Relaxed point defects in Ba2MgSeO6 (Fm-3m)

Each is one defect in a periodic cell, named by the atoms that it adds and removes. Nearby atoms may have rearranged, and its site needn't be the most stable one. Unless it was free, the lattice is the bulk crystal's, which may come from another functional.

O in place of one Ba atom (Ba11Mg6O37Se6, charge -1, atomic moments summing to 0.9 μB), loosely relaxed in r2SCAN:
60
Lattice="7.9676 -3.9838 3.9838 7.9676 3.9838 -3.9838 3.9838 7.9676 3.9838" pbc="T T T"
Ba 5.958 1.97 -1.96
Ba 9.961 1.998 -1.965
O 7.885 3.867 -1.766
Mg 11.787 4.145 -0.156
Mg 8.116 7.819 -0.1
O 5.84 -0.01 0.014
Mg 7.96 0.029 0.017
O 10.123 0.009 0.033
Se 11.966 0.009 0.029
O 13.82 0.022 0.033
O 3.99 1.796 -0.034
O 11.966 1.845 0.021
O 9.772 3.94 0.041
O 6.1 3.961 0.044
Se 7.965 3.977 0.017
O 14.136 4.053 0.005
O 7.92 5.783 0.017
O 11.985 6.141 0.049
Se 11.934 7.934 -0.001
O 10.137 7.992 0.042
O 11.954 9.785 0.023
O 7.963 2.116 0.061
Mg 12.011 11.752 0.069
Mg 3.866 3.859 0.152
O 4.021 -0.055 1.819
O 15.899 4.103 1.809
O 11.955 0.008 1.863
O 7.969 3.979 1.86
O 11.952 7.967 1.859
Ba 5.962 -1.99 1.991
Ba 5.915 2.012 1.979
Ba 10.002 2.027 1.991
Ba 13.916 1.991 2.035
Ba 5.992 5.952 1.983
Ba 9.966 5.973 1.979
Ba 13.912 6.008 2.045
O 8.008 7.931 2.136
O 7.969 0.052 2.198
O 4.006 4.014 2.185
O 11.958 4.004 2.187
O 15.946 7.978 2.181
O 7.883 -1.752 3.931
O 6.197 7.834 3.921
O 9.754 0.113 3.971
Se 7.976 0.238 4.013
O 7.963 1.982 3.988
O 11.959 2.163 4.021
O 5.818 3.985 4.006
Mg 7.951 4.038 3.983
O 10.133 3.995 4.026
Se 11.961 3.994 4.018
O 13.796 3.993 4.011
O 11.964 5.838 4.036
O 8.024 6.09 3.996
O 15.95 6.152 4.009
Se 7.973 7.951 3.995
O 8.726 -2.395 4.755
O 11.974 4.001 5.875
Ba 9.993 2.001 6.027
Ba 13.989 5.949 5.99

O in place of one Ba atom (Ba11Mg6O37Se6, charge +1, atomic moments summing to 0.9 μB), loosely relaxed in r2SCAN:
60
Lattice="7.9676 -3.9838 3.9838 7.9676 3.9838 -3.9838 3.9838 7.9676 3.9838" pbc="T T T"
Ba 5.985 2.001 -1.996
O 7.971 3.901 -1.79
O 8.623 6.487 -1.495
Mg 11.755 4.131 -0.186
O 8.197 6.198 -0.216
Se 3.988 0.002 0.01
O 13.791 0.005 -0.002
O 4.039 1.812 -0.042
O 11.953 1.838 -0.023
O 7.97 2.003 0.014
Se 8.011 3.715 -0.035
O 9.754 3.902 -0.013
O 6.261 4.024 -0.006
O 14.209 3.973 0.024
O 11.977 6.148 0.015
Se 11.967 7.965 -0.014
O 12.045 9.825 -0.003
Mg 0.155 0.062 0.089
Mg 3.777 3.804 0.144
O 10.19 8.067 0.09
Mg 7.991 8.195 0.219
O 8.009 4.017 1.734
O 4.043 -0.042 1.809
O 11.951 -0.016 1.832
O 12.04 7.96 1.835
Ba 14.005 9.927 1.927
O 7.959 0.01 1.993
Ba 5.908 1.989 1.985
Ba 10.034 1.987 1.979
Ba 13.853 1.958 1.955
Ba 5.973 5.971 1.988
Ba 9.992 5.988 1.97
Ba 13.94 5.963 1.956
O 11.958 3.975 2.121
O 7.979 7.944 2.147
O 15.955 7.939 2.129
O 16.173 3.781 2.205
O 4.01 4.012 2.155
Se 7.994 -0.037 3.705
O 7.953 -1.794 3.892
O 9.743 -0.013 3.894
O 5.874 3.948 3.945
Mg 11.962 7.89 3.895
O 8.001 1.73 4.014
O 11.96 2.126 3.971
Mg 7.989 4.019 4.003
O 10.114 3.961 3.96
Se 11.959 3.968 3.963
O 13.8 3.972 3.952
O 11.957 5.798 3.957
O 7.987 6.105 3.95
O 15.95 6.147 3.956
O 6.178 7.942 3.953
O 9.811 7.946 3.955
O 14.123 7.949 3.965
Se 15.939 7.974 3.971
O 11.966 3.981 5.793
Ba 9.931 5.937 5.932
Ba 10.029 1.999 6.008
Ba 13.969 5.936 5.976

O in place of one Mg atom (Ba12Mg5O37Se6, charge +2), loosely relaxed in r2SCAN:
60
Lattice="7.9676 -3.9838 3.9838 7.9676 3.9838 -3.9838 3.9838 7.9676 3.9838" pbc="T T T"
Ba 9.851 5.874 -2.077
Ba 9.897 2.083 -2.037
Ba 5.933 1.974 -1.936
O 7.907 3.948 -1.669
O 14.33 -0.028 0.039
O 11.957 1.735 -0.026
O 4.026 1.846 0.02
Mg 11.939 3.928 -0.025
Mg 3.976 3.985 0.029
O 14.082 4.032 0.021
O 11.897 5.999 -0.019
Se 11.894 7.695 -0.016
Mg 7.926 7.899 0.003
O 10.144 7.985 -0.029
Mg 7.889 -0.012 0.072
O 7.927 2.115 0.057
O 6.083 3.987 0.078
Se 7.935 3.967 0.071
O 9.787 3.953 0.051
O 7.949 5.814 0.056
O 11.901 10.377 0.054
O 11.952 -0.013 1.728
O 11.902 8.012 1.726
O 4.031 -0.036 1.859
O 7.93 3.974 1.876
O 15.955 4.046 1.865
Ba 6.04 -2.01 2.012
Ba 5.972 1.963 1.99
Ba 9.931 2.001 2.013
Ba 13.993 1.962 1.978
Ba 9.923 5.943 2.001
Ba 13.919 5.917 1.967
Ba 5.95 6.037 2.002
Ba 9.888 -2.079 2.084
O 11.948 3.95 2.089
O 8.013 7.955 2.135
O 7.968 0.052 2.157
O 3.934 4.016 2.226
O 15.924 7.962 2.213
O 19.607 7.683 3.847
O 11.967 2.123 3.922
Mg 8.018 4.01 3.943
O 10.104 3.961 3.928
Se 11.953 3.963 3.886
O 13.81 3.983 3.883
O 11.949 5.826 3.881
O 7.965 -1.688 3.992
Se 7.96 0.052 3.998
O 9.827 0.067 4.005
O 7.959 1.885 4.005
O 5.681 4.024 3.974
O 8.01 6.085 3.998
O 15.927 6.209 3.963
O 6.265 7.946 3.986
Se 8.005 7.943 4.001
O 9.82 7.94 3.993
O 13.931 7.961 3.958
Se 15.628 7.954 3.97
O 11.996 4.026 5.627
Ba 9.969 2.002 5.938

O in place of one Mg atom (Ba12Mg5O37Se6, charge -2), loosely relaxed in r2SCAN:
60
Lattice="7.9676 -3.9838 3.9838 7.9676 3.9838 -3.9838 3.9838 7.9676 3.9838" pbc="T T T"
Ba 9.923 5.916 -2.05
O 7.971 4.017 -1.683
Se 11.753 0.041 0.026
O 4.066 1.836 -0.017
O 11.738 1.876 0.009
O 7.975 2.14 0.04
Mg 4.005 3.956 -0.023
Mg 11.955 3.953 -0.03
O 14.095 4.02 0.015
O 11.956 6.069 -0.012
O 10.119 7.897 -0.027
Se 11.97 7.878 -0.029
Mg 8.018 7.98 0.026
O 12.022 9.594 -0.043
O 6.118 3.999 0.055
Se 7.966 4.002 0.054
O 9.818 4.002 0.056
O 7.969 5.852 0.08
O 13.578 0.426 0.22
O 4.062 -0.019 1.845
O 11.963 7.898 1.831
O 11.775 0.009 1.856
O 7.958 3.99 1.869
O 15.972 4.042 1.867
Ba 10.058 10.038 1.91
Ba 13.873 10.029 1.908
Ba 5.988 1.977 1.977
Ba 9.936 2.007 2.013
Ba 5.939 6.017 2.033
Ba 9.969 5.978 1.988
Ba 13.963 5.971 1.981
O 7.973 0.027 2.139
Ba 14.037 2.061 2.08
O 3.997 3.873 2.105
O 11.986 3.99 2.111
O 8.053 7.975 2.128
O 15.923 7.996 2.176
O 18.587 7.533 3.797
O 11.999 2.127 3.9
O 10.114 3.971 3.921
Se 11.982 3.985 3.92
O 13.859 4.022 3.931
O 11.961 5.831 3.926
O 13.988 7.925 3.949
O 7.972 -1.707 4.007
Se 7.987 0.03 3.989
O 9.834 0.017 3.971
O 7.985 1.853 3.991
O 5.877 3.877 3.97
Mg 7.975 4.009 3.997
O 8.044 6.109 3.982
O 15.969 6.201 3.996
O 6.298 7.959 3.976
Se 8.05 7.964 3.975
O 9.862 7.954 3.981
Mg 11.926 7.958 3.969
O 11.994 3.966 5.636
Ba 10.038 1.948 5.927
Ba 10.049 5.887 6.029
Ba 13.894 5.899 6.045

O in place of one Mg atom (Ba12Mg5O37Se6, charge -4), loosely relaxed in r2SCAN:
60
Lattice="7.9676 -3.9838 3.9838 7.9676 3.9838 -3.9838 3.9838 7.9676 3.9838" pbc="T T T"
Ba 9.852 5.903 -2.066
O 7.937 3.997 -1.636
O 14.144 0.001 0.002
O 4.036 1.827 -0.005
O 11.863 2.023 -0.007
Mg 11.938 3.986 -0.027
O 14.076 4.066 -0.003
O 11.925 6.059 -0.019
O 10.063 7.857 -0.018
Se 11.917 7.866 -0.03
O 11.92 9.598 -0.019
O 7.957 2.119 0.074
O 6.081 3.993 0.105
Se 7.933 4.008 0.094
O 9.797 4.029 0.087
O 7.906 5.868 0.1
O 4.039 -0.008 1.838
Ba 13.968 1.916 1.903
O 7.939 3.996 1.901
O 15.946 4.053 1.852
O 11.942 7.887 1.862
Ba 9.996 10.036 1.91
Ba 13.876 10.016 1.928
O 11.864 -0.034 2
Ba 5.969 1.977 1.98
Ba 9.981 1.995 1.986
Ba 9.952 5.981 1.999
Ba 13.967 5.974 1.979
O 15.849 7.966 1.956
O 7.981 0.057 2.103
O 3.924 3.877 2.09
O 11.966 3.993 2.099
Ba 5.867 6.043 2.057
O 8.019 7.966 2.148
O 11.961 2.125 3.905
O 5.817 3.889 3.932
O 10.091 3.979 3.893
Se 11.965 3.978 3.897
O 13.809 3.96 3.895
O 11.965 5.857 3.915
O 7.966 -1.656 3.975
Mg 11.928 0.002 4
Se 7.981 0.076 3.983
O 9.824 0.078 4.001
O 7.982 1.876 3.967
Mg 7.955 4.003 3.974
Mg 15.912 3.962 3.974
O 15.848 5.964 4.009
O 8.022 6.123 3.985
Se 15.766 7.943 3.999
O 19.587 7.931 3.995
O 6.265 7.957 3.987
Se 8.016 7.963 3.981
O 9.839 7.961 3.983
Mg 11.915 7.957 3.984
O 14.001 7.958 3.986
O 11.949 3.987 5.628
Ba 9.986 2.077 6.047
Ba 13.881 5.903 6.041
Ba 9.99 5.886 6.059

O in place of one Mg atom (Ba12Mg5O37Se6, charge +1, atomic moments summing to 0.9 μB), loosely relaxed in r2SCAN:
60
Lattice="7.9676 -3.9838 3.9838 7.9676 3.9838 -3.9838 3.9838 7.9676 3.9838" pbc="T T T"
Ba 9.851 5.875 -2.073
Ba 9.888 2.1 -2.044
Ba 5.956 2.011 -1.948
O 7.929 3.97 -1.662
O 11.957 1.729 -0.024
O 4.03 1.855 0.012
Mg 11.94 3.923 -0.023
O 14.075 4.025 0.019
O 11.905 6.003 -0.013
Se 11.9 7.701 -0.016
Mg 7.921 7.898 0.003
O 10.148 7.982 -0.021
O 11.897 10.356 -0.009
Mg 7.89 -0.013 0.08
O 7.931 2.112 0.058
O 6.078 3.989 0.076
Se 7.937 3.97 0.065
O 9.804 3.952 0.064
O 7.961 5.826 0.074
O 11.938 -0.018 1.729
O 11.906 8.013 1.725
O 4.037 -0.03 1.859
O 7.926 3.976 1.877
O 15.957 4.046 1.87
Ba 5.979 1.963 1.984
Ba 9.92 2.011 2.02
Ba 14.003 1.961 1.984
Ba 9.922 5.931 2.016
Ba 13.923 5.903 1.971
Ba 5.946 6.044 1.988
O 11.955 3.954 2.09
O 8.026 7.973 2.136
O 7.965 0.044 2.158
O 3.94 4.015 2.226
O 15.915 7.96 2.21
O 11.966 2.111 3.899
Mg 8.019 4.013 3.94
O 10.091 3.965 3.912
Se 11.957 3.966 3.896
O 13.817 3.983 3.896
O 11.951 5.834 3.892
O 7.965 -1.694 4.002
Se 7.961 0.042 4.001
Mg 11.94 0.002 3.995
O 9.83 0.057 3.99
O 7.952 1.884 4.001
O 5.692 4.027 3.977
O 8.011 6.091 3.997
O 15.919 6.2 3.967
O 19.613 7.697 3.96
O 9.825 7.95 3.987
Se 15.63 7.947 3.969
O 18.287 7.938 3.982
O 6.267 7.953 3.985
Se 8.005 7.953 3.996
O 13.93 7.961 3.956
O 11.952 3.972 5.621
Ba 9.963 2.008 5.923
Ba 10.028 5.945 5.99
Ba 13.847 5.865 6.071

O in place of one Mg atom (Ba12Mg5O37Se6, charge -1, atomic moments summing to 0.9 μB), loosely relaxed in r2SCAN:
60
Lattice="7.9676 -3.9838 3.9838 7.9676 3.9838 -3.9838 3.9838 7.9676 3.9838" pbc="T T T"
Ba 9.901 5.913 -2.051
O 7.946 3.999 -1.702
Se 11.757 0.014 -0.005
O 4.05 1.84 -0.02
O 11.852 1.823 -0.009
O 7.966 2.127 0.037
Mg 4.009 3.956 0.007
Se 7.954 3.986 0.037
O 9.818 3.98 0.04
Mg 11.948 3.976 -0.027
O 14.087 4.03 0.011
O 11.945 6.081 -0.004
Mg 8.009 7.943 0.028
O 10.101 7.898 -0.015
Se 11.949 7.889 -0.012
O 11.984 9.616 -0.02
O 6.106 3.992 0.054
O 7.959 5.834 0.07
O 13.776 0.377 0.212
O 4.045 -0.014 1.844
O 11.896 0.01 1.799
O 11.952 7.899 1.846
O 7.957 3.979 1.853
O 15.965 4.043 1.864
Ba 13.857 10.036 1.904
Ba 6.042 -1.984 1.986
Ba 5.986 1.987 1.989
Ba 9.94 2.005 2.007
Ba 5.929 6.013 2.042
Ba 9.961 5.964 1.983
Ba 13.943 5.958 1.972
Ba 10.035 9.967 1.981
Ba 9.889 -2.07 2.074
O 7.974 0.038 2.132
Ba 14.021 2.077 2.082
O 3.98 3.889 2.126
O 11.974 3.986 2.123
O 8.033 7.975 2.127
O 15.956 7.987 2.187
O 18.77 7.634 3.759
O 11.986 2.133 3.922
O 10.101 3.969 3.93
Se 11.957 3.989 3.94
O 11.95 5.833 3.937
O 7.963 -1.708 3.998
Se 7.976 0.027 3.981
O 9.841 0.025 3.965
O 7.986 1.851 3.988
O 5.857 3.902 3.983
Mg 7.967 4.003 3.964
O 13.833 4.023 3.962
O 8.029 6.108 3.984
O 16.003 6.206 3.984
O 14.009 7.932 3.959
O 6.27 7.961 3.976
Se 8.017 7.963 3.973
O 9.841 7.961 3.976
Mg 11.924 7.962 3.972
O 11.967 3.975 5.674
Ba 10.023 1.929 5.922

O in place of one Mg atom (Ba12Mg5O37Se6, charge -3, atomic moments summing to 0.9 μB), loosely relaxed in r2SCAN:
60
Lattice="7.9676 -3.9838 3.9838 7.9676 3.9838 -3.9838 3.9838 7.9676 3.9838" pbc="T T T"
Ba 9.863 5.91 -2.053
O 7.922 4.005 -1.641
O 4.035 1.826 -0.005
O 11.883 2.019 -0.005
Mg 11.933 3.991 -0.024
O 14.079 4.064 -0.002
O 11.918 6.069 -0.02
O 10.071 7.859 -0.022
Se 11.911 7.877 -0.033
O 11.907 9.602 -0.028
O 7.952 2.136 0.065
O 6.088 3.998 0.101
Se 7.927 4.009 0.084
O 9.772 4.024 0.079
O 7.903 5.861 0.098
O 4.034 -0.008 1.839
O 15.932 4.048 1.847
O 11.936 7.895 1.841
O 7.934 3.997 1.892
Ba 9.985 9.995 1.949
Ba 13.876 10.015 1.929
O 11.886 -0.027 1.989
Ba 5.968 1.981 1.98
Ba 9.974 1.994 1.979
Ba 13.94 1.962 1.952
Ba 9.952 5.98 1.996
Ba 13.958 5.982 1.981
O 15.869 7.965 1.958
O 7.976 0.05 2.114
O 3.92 3.879 2.098
O 11.96 3.992 2.111
Ba 5.88 6.03 2.05
O 8.018 7.965 2.15
O 11.949 2.13 3.911
O 5.789 3.897 3.937
O 10.095 3.978 3.897
Se 11.948 3.98 3.914
O 13.79 3.961 3.907
O 11.96 5.845 3.926
O 7.954 -1.663 3.977
Mg 11.925 -0.008 3.994
Se 7.964 0.063 3.981
O 9.806 0.069 3.999
O 7.976 1.866 3.967
Mg 7.949 4 3.97
Mg 15.909 3.966 3.984
O 15.87 5.972 4.003
O 8.019 6.122 3.985
Se 15.773 7.946 3.997
O 19.661 7.942 4
O 6.261 7.958 3.987
Se 8.008 7.962 3.982
O 9.836 7.958 3.985
Mg 11.913 7.956 3.986
O 14.019 7.96 3.984
O 18.303 7.962 3.985
O 11.938 3.983 5.64
Ba 9.956 2.024 5.998
Ba 9.977 5.923 6.022
Ba 13.885 5.904 6.04

O in place of one Se atom (Ba12Mg6O37Se5, charge -2, atomic moments summing to 1.8 μB), loosely relaxed in r2SCAN:
60
Lattice="7.9676 -3.9838 3.9838 7.9676 3.9838 -3.9838 3.9838 7.9676 3.9838" pbc="T T T"
Ba 9.983 5.999 -2.08
O 8.007 4.023 -1.821
O 3.996 1.806 -0.061
O 2.168 0.019 -0.019
Se 3.98 0 0.002
O 13.8 0.009 0.034
O 11.955 1.821 0.026
O 7.984 2.19 0.039
Mg 11.871 3.851 -0.036
O 6.178 3.999 -0.039
Se 7.997 4.015 -0.002
O 9.826 3.996 -0.007
O 14.056 4.013 0.001
O 7.974 5.845 0.002
O 11.735 6.08 -0.008
O 11.471 7.487 0.009
O 10.052 7.757 -0.003
O 11.918 10.125 0.02
O 5.787 0.013 0.059
Mg 7.908 0.032 0.146
O 10.179 -0.032 0.058
O 3.949 3.971 1.725
O 11.99 -0.023 1.845
O 8.006 4.018 1.817
O 15.922 3.979 1.823
O 3.954 0.024 1.862
Ba 13.861 6.114 1.938
Ba 13.82 9.836 1.899
Ba 10.116 9.86 1.946
Ba 5.947 -1.995 2.01
Ba 9.944 2.003 1.987
Ba 13.951 2 1.99
Ba 5.874 2.154 2.046
O 7.905 0.007 2.14
O 11.936 4.017 2.126
Ba 5.868 5.836 2.103
Ba 9.966 6.006 2.067
O 7.982 7.937 2.128
O 11.943 7.943 2.25
O 15.981 7.946 2.204
Mg 12.002 -0.048 3.833
O 9.738 -0.013 3.911
O 11.954 2.184 3.924
Mg 7.994 -3.894 3.98
O 7.923 -1.829 3.958
Se 7.934 0.026 3.97
O 7.967 1.823 3.977
O 6.16 3.949 3.984
Mg 15.792 3.933 4.007
Mg 8.075 3.977 4.023
O 10.103 3.968 3.993
Se 11.952 3.986 3.98
O 13.781 3.987 3.961
O 11.939 5.785 4.017
O 15.981 6.082 4.004
O 7.979 6.159 4.016
Se 15.974 7.933 4.001
O 11.958 3.974 5.79
Ba 10.095 1.887 6.032
Ba 13.956 5.946 5.956

O in place of one Se atom (Ba12Mg6O37Se5, charge -4), loosely relaxed in r2SCAN:
60
Lattice="7.9676 -3.9838 3.9838 7.9676 3.9838 -3.9838 3.9838 7.9676 3.9838" pbc="T T T"
Ba 10.017 6.036 -2.073
O 8.016 4.029 -1.813
Mg 4.092 3.902 -0.187
O 3.994 1.799 -0.075
Mg 11.848 3.889 -0.05
O 2.17 0.025 -0.021
Se 3.982 0.001 -0.001
O 13.78 0.047 0.045
Mg 15.947 0.078 0.025
O 11.95 1.855 0.029
O 6.188 4.001 -0.047
Se 8 4.024 0.003
O 9.817 3.996 0.002
O 14.061 4.009 -0.007
O 7.969 5.842 -0.002
O 11.729 5.982 -0.021
O 11.406 7.424 0.031
O 9.944 7.755 -0.027
O 11.906 10.152 0.01
O 5.783 0.008 0.06
O 10.196 -0.024 0.062
O 7.984 2.205 0.059
Mg 7.877 0.1 0.19
O 3.954 3.971 1.647
O 8.01 4.032 1.82
O 15.92 3.966 1.814
Ba 13.771 9.783 1.838
O 3.949 0.023 1.852
O 11.993 0.001 1.851
Ba 13.831 6.169 1.914
Ba 10.171 9.83 1.906
Ba 5.937 -1.992 2.004
Ba 9.96 2.009 1.988
Ba 13.955 2.021 2.004
O 7.902 -0.014 2.138
Ba 5.843 2.203 2.08
O 11.942 4.014 2.122
Ba 10.01 6.051 2.05
O 7.978 7.931 2.131
Ba 5.808 5.785 2.176
O 15.987 7.954 2.206
O 11.973 7.955 2.339
O 9.735 -0.049 3.898
O 11.957 2.202 3.932
O 7.912 -1.849 3.955
Se 7.941 0.019 3.973
O 7.987 1.795 3.964
O 6.191 3.931 4.004
Mg 15.825 3.917 4.021
Mg 8.072 3.955 4
O 10.095 3.974 3.985
Se 11.961 3.991 3.979
O 13.801 3.997 3.962
O 11.941 5.781 4.006
O 15.997 6.092 4.016
O 7.981 6.161 4.011
Se 15.976 7.95 3.999
O 11.957 3.98 5.791
Ba 13.961 5.94 5.942
Ba 10.16 1.846 6.062

O in place of one Se atom (Ba12Mg6O37Se5, charge -1, atomic moments summing to 2.6 μB), loosely relaxed in r2SCAN:
60
Lattice="7.9676 -3.9838 3.9838 7.9676 3.9838 -3.9838 3.9838 7.9676 3.9838" pbc="T T T"
Ba 9.944 5.958 -2.051
O 7.993 4.008 -1.828
O 2.173 0.026 -0.015
Se 3.981 0.009 0.017
O 10.164 -0.024 0.04
O 13.787 0.015 0.013
O 3.992 1.845 -0.042
O 11.953 1.828 0.012
O 7.97 2.178 0.033
Mg 11.872 3.856 -0.02
O 6.168 3.993 -0.028
Se 7.985 4.005 0.004
O 9.811 3.986 -0.011
O 14.071 4.014 0.005
O 7.972 5.838 -0.001
O 11.731 6.074 -0.004
O 10.055 7.749 0.006
O 11.956 10.071 -0.035
O 5.79 0.022 0.051
Mg 7.918 0.014 0.146
O 11.454 7.467 0.132
O 3.89 3.892 1.745
O 11.988 -0.011 1.822
O 7.995 4.006 1.824
O 15.936 3.981 1.837
O 3.957 0.036 1.864
Ba 10.105 9.878 1.923
Ba 13.831 9.862 1.901
Ba 5.946 -1.983 2.011
Ba 9.945 2.003 1.98
Ba 13.957 2.011 1.988
Ba 5.898 2.097 2.028
Ba 13.882 6.081 1.952
O 11.933 4.012 2.135
Ba 5.912 5.893 2.082
Ba 9.948 5.992 2.072
O 7.98 7.956 2.147
O 7.93 0.011 2.158
O 11.983 7.97 2.219
O 15.964 7.954 2.179
Mg 12.036 0.003 3.799
O 9.763 -0.005 3.938
O 11.957 2.176 3.945
O 6.13 3.919 3.939
Mg 7.981 -3.922 3.95
O 7.937 -1.827 3.964
Se 7.943 0.024 3.991
O 7.969 1.835 3.984
Mg 15.797 3.948 4.007
Mg 8.082 3.991 4.021
O 10.108 3.966 3.997
Se 11.957 3.985 3.983
O 13.786 3.989 3.966
O 11.936 5.793 4.006
O 15.978 6.093 3.989
O 7.972 6.161 4.018
Se 15.958 7.945 3.98
O 11.956 3.978 5.789
Ba 10.066 1.916 6.034
Ba 13.966 5.956 5.953

O in place of one Se atom (Ba12Mg6O37Se5, charge -3, atomic moments summing to 0.9 μB), loosely relaxed in r2SCAN:
60
Lattice="7.9676 -3.9838 3.9838 7.9676 3.9838 -3.9838 3.9838 7.9676 3.9838" pbc="T T T"
Ba 9.996 5.996 -2.078
O 8.003 4.039 -1.809
O 4.002 1.812 -0.068
O 2.182 0.028 -0.021
Se 3.995 0.015 -0.001
Se 11.976 -0.016 0.018
O 13.767 0.047 0.046
O 11.932 1.839 0.03
O 7.99 2.19 0.036
Mg 11.857 3.854 -0.048
O 6.177 4.005 -0.033
Se 7.999 4.021 0
O 9.827 4.01 -0.005
O 14.066 4.003 0.005
O 7.979 5.853 0.005
O 11.745 6.073 -0.007
O 11.483 7.494 0.014
O 10.05 7.76 -0.001
O 11.898 10.171 0.005
O 5.796 0.014 0.057
O 10.168 -0.034 0.054
Mg 7.896 0.052 0.141
O 3.932 3.944 1.72
O 8.016 4.015 1.81
O 15.933 3.961 1.829
Ba 13.784 9.806 1.834
O 3.963 0.032 1.863
O 11.972 -0.012 1.852
Ba 13.873 6.129 1.921
Ba 10.133 9.879 1.927
Ba 5.935 -1.988 2.006
Ba 9.951 1.994 1.978
Ba 13.943 2.009 2.011
O 7.91 -0.014 2.135
Ba 5.887 2.165 2.058
O 11.932 4.017 2.12
Ba 9.967 6.016 2.066
O 7.988 7.942 2.123
Ba 5.827 5.803 2.168
O 15.98 7.949 2.21
O 11.923 7.923 2.25
Mg 12.016 -0.063 3.837
O 9.752 -0.051 3.904
O 11.947 2.188 3.925
Mg 7.968 -3.899 3.997
O 7.919 -1.845 3.962
Se 7.953 0.009 3.974
O 7.995 1.784 3.974
O 6.207 3.921 3.999
Mg 8.076 3.947 4.014
Mg 15.788 3.926 4.019
O 10.097 3.97 3.985
Se 11.953 3.99 3.977
O 13.779 3.992 3.957
O 11.933 5.788 4.007
O 15.982 6.089 4.009
O 7.987 6.173 4.013
O 11.948 3.986 5.781
Ba 13.957 5.938 5.947
Ba 10.124 1.887 6.06

Ba in place of one O atom (Ba13Mg6O35Se6, charge +2), loosely relaxed in r2SCAN:
60
Lattice="7.9676 -3.9838 3.9838 7.9676 3.9838 -3.9838 3.9838 7.9676 3.9838" pbc="T T T"
Ba 10.053 6.116 -1.784
O 8.074 3.941 -1.717
O 4.036 2.008 -0.113
O 12.001 1.78 0.034
O 6.185 3.918 0.008
O 14.16 3.868 0.013
O 8.022 5.782 0.047
O 12.058 9.675 0.033
O 7.999 2.072 0.055
Se 8.034 3.908 0.065
O 9.828 3.921 0.102
Mg 11.906 3.986 0.058
O 11.969 6.09 0.078
Se 12.018 7.893 0.066
O 10.17 7.951 0.054
O 12.001 -0.02 1.831
O 15.977 3.975 1.843
Ba 6.072 5.763 1.848
O 7.986 3.893 1.868
O 11.982 7.904 1.902
Ba 10.117 10.027 1.912
O 3.798 0.063 2.041
Ba 5.966 1.954 2.037
Ba 9.987 1.972 2.045
Ba 14.001 1.973 2.038
Ba 9.952 5.927 2.021
Ba 13.963 5.91 1.994
O 8.02 8.072 1.964
O 7.956 -0.081 2.16
O 4.04 3.927 2.176
O 11.954 3.977 2.171
O 15.984 7.922 2.196
Ba 14.006 9.682 2.258
Se 8.129 8.221 3.718
Mg 15.975 4 3.945
O 7.785 5.915 3.91
O 9.847 8.07 3.872
O 8.119 -1.864 4.04
Se 7.999 0.003 3.987
O 9.821 -0.002 3.983
Mg 11.992 0.027 3.958
O 7.972 1.801 3.982
O 11.993 2.13 3.983
O 5.845 3.871 4.035
Mg 7.922 3.914 3.972
Se 11.982 3.968 3.967
O 13.804 3.974 3.975
O 15.984 6.129 3.992
Mg 11.972 7.934 4.006
O 14.116 7.904 4.036
Se 15.979 7.928 4.016
O 17.775 7.928 4.012
O 10.176 3.958 4.089
O 11.939 5.796 4.054
Ba 5.353 7.744 4.189
Ba 9.477 6.248 5.692
O 12.105 3.914 5.834
Ba 13.998 6.1 5.842
Ba 10.02 1.933 5.987
Mg 11.089 4.86 7.078

Ba in place of one O atom (Ba13Mg6O35Se6, charge +4), loosely relaxed in r2SCAN:
60
Lattice="7.9676 -3.9838 3.9838 7.9676 3.9838 -3.9838 3.9838 7.9676 3.9838" pbc="T T T"
O 8.134 3.896 -1.872
Ba 10.021 6.104 -1.863
O 6.188 3.907 -0.138
O 7.991 5.756 -0.073
O 10.12 0.011 0.025
O 3.91 1.715 -0.029
O 12.011 1.81 0.022
O 8.016 2.113 -0.027
Se 8.05 3.914 -0.022
O 9.861 3.946 -0.023
O 14.125 3.924 0.014
Mg 11.974 3.973 0.018
O 12.009 6.091 -0.011
O 10.151 7.938 0.006
Se 12.028 7.914 -0.002
O 12.043 9.701 -0.027
Mg 15.078 0.697 0.761
O 3.933 -0.012 1.716
Ba 6.039 5.663 1.738
Ba 9.976 -1.809 1.827
O 12.011 -0.003 1.828
O 8.009 3.933 1.795
O 15.945 3.952 1.834
O 12.006 7.917 1.816
Ba 9.997 5.925 1.934
Ba 10.028 9.904 1.922
Ba 6.047 1.973 2.025
Ba 9.965 1.995 2.023
Ba 13.968 5.962 1.976
O 4.037 3.919 2.117
O 7.973 -0.02 2.178
Ba 13.736 2.265 2.208
O 11.922 4.031 2.174
O 15.921 7.947 2.163
O 7.869 7.952 2.236
Ba 14.005 9.769 2.152
Ba 5.391 7.77 3.768
Mg 11.907 -0.035 3.939
Mg 15.958 4.033 3.938
O 17.7 7.852 3.896
O 8.062 -1.863 3.987
Se 7.995 0.016 3.997
O 9.82 -0.032 3.991
O 7.992 1.81 3.998
O 11.915 2.172 4
O 5.896 3.939 3.955
Mg 8 3.881 4.026
O 10.091 4.029 3.997
Se 11.906 4.044 4.015
O 13.79 4.013 4.037
O 11.939 5.845 3.983
O 15.911 6.12 3.994
O 7.858 6.241 3.964
Mg 12.032 7.945 3.96
Se 15.937 7.943 3.983
Se 8.316 7.962 3.97
O 9.989 7.95 3.951
O 11.949 4.011 5.784
Ba 10.019 1.974 5.986
Ba 9.992 5.943 5.984
